Relaxed structures: Immm K2PtS2(011) on Fm-3m ThO2(111)

4 cells of K2PtS2(011) on 6 of ThO2(111), with [3-11] along [10-1]; the film is strained by −0.6% and −3.2% in the plane and +1.8% along its normal. The learned potential PET-MAD placed the film on the substrate, for up to three pairs of terminations. DFT then relaxed up to 6 Å on each side of the interface, with the rest of the substrate held and the rest of the film rigid, and the same atoms of each slab alone.

The interface (32 K, 72 O, 16 Pt, 32 S and 36 Th atoms), relaxed in r2SCAN+rVV10:
188
Lattice="-7.9049 0 0 1.9762 -10.2688 0 0 0 53.76" pbc="T T F"
O -1.981 -10.268 6.755
O 1.972 -10.268 6.755
O -3.957 -6.845 6.755
O -0.005 -6.845 6.755
O -5.933 -3.422 6.755
O -1.981 -3.422 6.755
Th -3.955 -9.129 7.49
Th -0.003 -9.129 7.49
Th -5.931 -5.706 7.49
Th -1.979 -5.706 7.49
Th -3.955 -2.283 7.49
Th -0.003 -2.283 7.49
O -5.93 -7.984 8.331
O -1.977 -7.984 8.331
O -3.954 -4.561 8.331
O -0.001 -4.561 8.331
O -5.93 -1.138 8.331
O -1.977 -1.138 8.331
O -3.952 -9.128 9.842
O 0 -9.128 9.842
O -5.928 -5.705 9.842
O -1.976 -5.705 9.842
O -3.952 -2.282 9.842
O 0 -2.282 9.842
Th -5.931 -7.987 10.659
Th -1.978 -7.987 10.659
Th -3.955 -4.564 10.659
Th -0.002 -4.564 10.659
Th -5.931 -1.141 10.659
Th -1.978 -1.141 10.659
O -3.952 -6.846 11.476
O 0 -6.846 11.476
O -5.929 -3.423 11.476
O -1.976 -3.423 11.476
O -3.952 0 11.476
O 0 0 11.476
O -5.929 -7.987 13.09
O -1.976 -7.987 13.09
O -3.952 -4.564 13.09
O 0 -4.564 13.09
O -5.929 -1.141 13.09
O -1.976 -1.141 13.09
Th -3.952 -6.846 13.896
Th 0 -6.846 13.896
Th -5.929 -3.423 13.896
Th -1.976 -3.423 13.896
Th -3.952 0 13.896
Th 0 0 13.896
O -3.952 -9.128 14.703
O 0 -9.128 14.703
O -5.929 -5.705 14.703
O -1.976 -5.705 14.703
O -3.952 -2.282 14.703
O 0 -2.282 14.703
O -3.952 -6.846 16.317
O 0 -6.846 16.317
O -5.929 -3.423 16.317
O -1.976 -3.423 16.317
O -3.952 0 16.317
O 0 0 16.317
Th -3.952 -9.128 17.124
Th 0 -9.128 17.124
Th -5.929 -5.705 17.124
Th -1.976 -5.705 17.124
Th -3.952 -2.282 17.124
Th 0 -2.282 17.124
O -5.929 -7.987 17.93
O -1.976 -7.987 17.93
O -3.952 -4.564 17.93
O 0 -4.564 17.93
O -5.929 -1.141 17.93
O -1.976 -1.141 17.93
O -3.952 -9.13 19.548
O 0 -9.122 19.548
O -5.926 -5.711 19.544
O -3.952 -2.283 19.549
O 0 -2.281 19.541
O -1.977 -5.702 19.551
Th -5.929 -7.973 20.335
Th -0.019 -4.554 20.346
Th -5.914 -1.138 20.342
Th -1.974 -8 20.373
Th -3.935 -4.572 20.362
Th -1.994 -1.147 20.36
O -1.964 -10.255 21.188
O -3.945 -6.857 21.183
O -0.003 -6.831 21.177
O -5.938 -3.448 21.154
O -1.965 -3.395 21.184
O -0.013 -0.016 21.158
O -5.958 -7.996 22.691
O -0.064 -4.568 22.746
O -3.89 -4.548 22.715
O -5.892 -1.153 22.68
O -1.942 -7.977 22.771
O -2.016 -1.147 22.785
Th -5.921 -10.266 23.462
Th 0.027 -6.827 23.527
Th -5.935 -3.44 23.479
Th -3.967 -6.867 23.569
Th -1.973 -3.402 23.622
Th -3.973 -0.004 23.638
O -3.981 -9.178 24.191
O -5.884 -5.699 24.155
O 0.081 -2.229 24.263
O 0.048 -9.079 24.37
O -2.045 -5.698 24.438
O -4.055 -2.354 24.379
K -4.052 -4.297 26.631
K -6.554 -1.717 26.686
K -1.646 -6.856 26.812
S -2.229 -9.911 26.924
K 0.779 -9.418 26.86
S -4.706 -7.322 26.884
S 0.719 -4.726 26.91
S -1.749 -2.192 26.939
Pt -4.051 -9.151 28.216
Pt -6.494 -6.554 28.221
Pt -1.066 -4.006 28.267
Pt -3.561 -1.47 28.258
S -5.873 -8.425 29.548
S -0.429 -5.887 29.558
S -2.942 -3.339 29.558
S -5.418 -0.743 29.55
K -3.599 -6.363 30.042
K -6.068 -3.791 30.029
K -0.644 -1.239 30.044
K -1.146 -8.942 30.064
K -4.5 -9.602 32.228
K 0.934 -7.035 32.228
K -1.536 -4.468 32.228
K -4.006 -1.9 32.228
S 0.271 -10.047 32.733
S -2.199 -7.48 32.733
S -4.669 -4.913 32.733
S -7.139 -2.345 32.733
Pt -1.62 -9.383 33.989
Pt -4.09 -6.816 33.989
Pt -6.56 -4.249 33.989
Pt -1.126 -1.682 33.989
S -3.511 -8.72 35.243
S -5.981 -6.152 35.243
S -0.547 -3.585 35.243
S -3.017 -1.018 35.243
K 1.261 -9.167 35.749
K -1.209 -6.6 35.749
K -3.679 -4.032 35.749
K -6.149 -1.465 35.749
K -2.132 -9.846 37.954
K -4.602 -7.279 37.954
K 0.833 -4.712 37.954
K -1.638 -2.145 37.954
S 0.17 -7.724 38.459
S -2.301 -5.157 38.459
S -4.771 -2.59 38.459
S -7.241 -0.022 38.459
Pt 0.749 -9.627 39.716
Pt -1.722 -7.06 39.716
Pt -4.192 -4.493 39.716
Pt -6.662 -1.926 39.716
S -1.143 -8.964 40.969
S -3.613 -6.397 40.969
S -6.083 -3.83 40.969
S -0.648 -1.262 40.969
K -4.275 -9.411 41.475
K 1.16 -6.844 41.475
K -1.311 -4.277 41.475
K -3.781 -1.71 41.475
K 0.269 -10.074 43.63
K -2.201 -7.507 43.63
K -4.671 -4.939 43.63
K -7.142 -2.372 43.63
S -5.325 -7.966 44.157
S 0.11 -5.399 44.157
S -2.361 -2.831 44.157
S -4.831 -0.264 44.157
Pt -4.748 -9.88 45.407
Pt 0.686 -7.313 45.407
Pt -1.784 -4.746 45.407
Pt -4.254 -2.179 45.407
S 1.295 -9.193 46.677
S -1.175 -6.626 46.677
S -3.646 -4.059 46.677
S -6.116 -1.492 46.677
K -1.776 -9.632 47.064
K -4.246 -7.065 47.064
K -6.717 -4.498 47.064
K -1.282 -1.931 47.064

The strained slab of Immm K2PtS2(011) alone (32 K, 16 Pt and 32 S atoms), relaxed in r2SCAN+rVV10:
80
Lattice="-7.9049 0 0 1.9762 -10.2688 0 0 0 33.6" pbc="T T F"
K 0.944 -9.35 6.595
K -1.526 -6.782 6.595
K -3.996 -4.215 6.595
K -6.467 -1.648 6.595
S -2.135 -9.793 6.935
S -4.605 -7.226 6.935
S 0.829 -4.658 6.935
S -1.641 -2.091 6.935
Pt -3.995 -9.105 8.219
Pt -6.466 -6.538 8.219
Pt -1.031 -3.971 8.219
Pt -3.501 -1.404 8.219
S -5.885 -8.449 9.485
S -0.451 -5.881 9.485
S -2.921 -3.314 9.485
S -5.391 -0.747 9.485
K -1.113 -8.916 10.008
K -3.583 -6.349 10.008
K -6.053 -3.781 10.008
K -0.619 -1.214 10.008
K -4.478 -9.583 12.178
K 0.957 -7.016 12.178
K -1.514 -4.449 12.178
K -3.984 -1.882 12.178
S 0.294 -10.028 12.683
S -2.176 -7.461 12.683
S -4.647 -4.894 12.683
S -7.117 -2.327 12.683
Pt -1.598 -9.364 13.94
Pt -4.068 -6.797 13.94
Pt -6.538 -4.23 13.94
Pt -1.104 -1.663 13.94
S -3.489 -8.701 15.194
S -5.959 -6.134 15.194
S -0.524 -3.567 15.194
S -2.995 -0.999 15.194
K 1.284 -9.148 15.7
K -1.187 -6.581 15.7
K -3.657 -4.014 15.7
K -6.127 -1.446 15.7
K -2.11 -9.827 17.905
K -4.58 -7.26 17.905
K 0.855 -4.693 17.905
K -1.615 -2.126 17.905
S 0.192 -7.705 18.41
S -2.278 -5.138 18.41
S -4.748 -2.571 18.41
S -7.219 -0.004 18.41
Pt 0.771 -9.609 19.666
Pt -1.699 -7.042 19.666
Pt -4.17 -4.474 19.666
Pt -6.64 -1.907 19.666
S -1.12 -8.945 20.92
S -3.59 -6.378 20.92
S -6.061 -3.811 20.92
S -0.626 -1.244 20.92
K -4.253 -9.392 21.426
K 1.182 -6.825 21.426
K -1.288 -4.258 21.426
K -3.759 -1.691 21.426
K 0.291 -10.055 23.58
K -2.179 -7.488 23.58
K -4.649 -4.921 23.58
K -7.119 -2.353 23.58
S -5.303 -7.947 24.107
S 0.132 -5.38 24.107
S -2.338 -2.813 24.107
S -4.809 -0.245 24.107
Pt -4.726 -9.861 25.358
Pt 0.708 -7.294 25.358
Pt -1.762 -4.727 25.358
Pt -4.232 -2.16 25.358
S 1.317 -9.175 26.627
S -1.153 -6.607 26.627
S -3.623 -4.04 26.627
S -6.094 -1.473 26.627
K -1.754 -9.614 27.014
K -4.224 -7.046 27.014
K -6.694 -4.479 27.014
K -1.26 -1.912 27.014
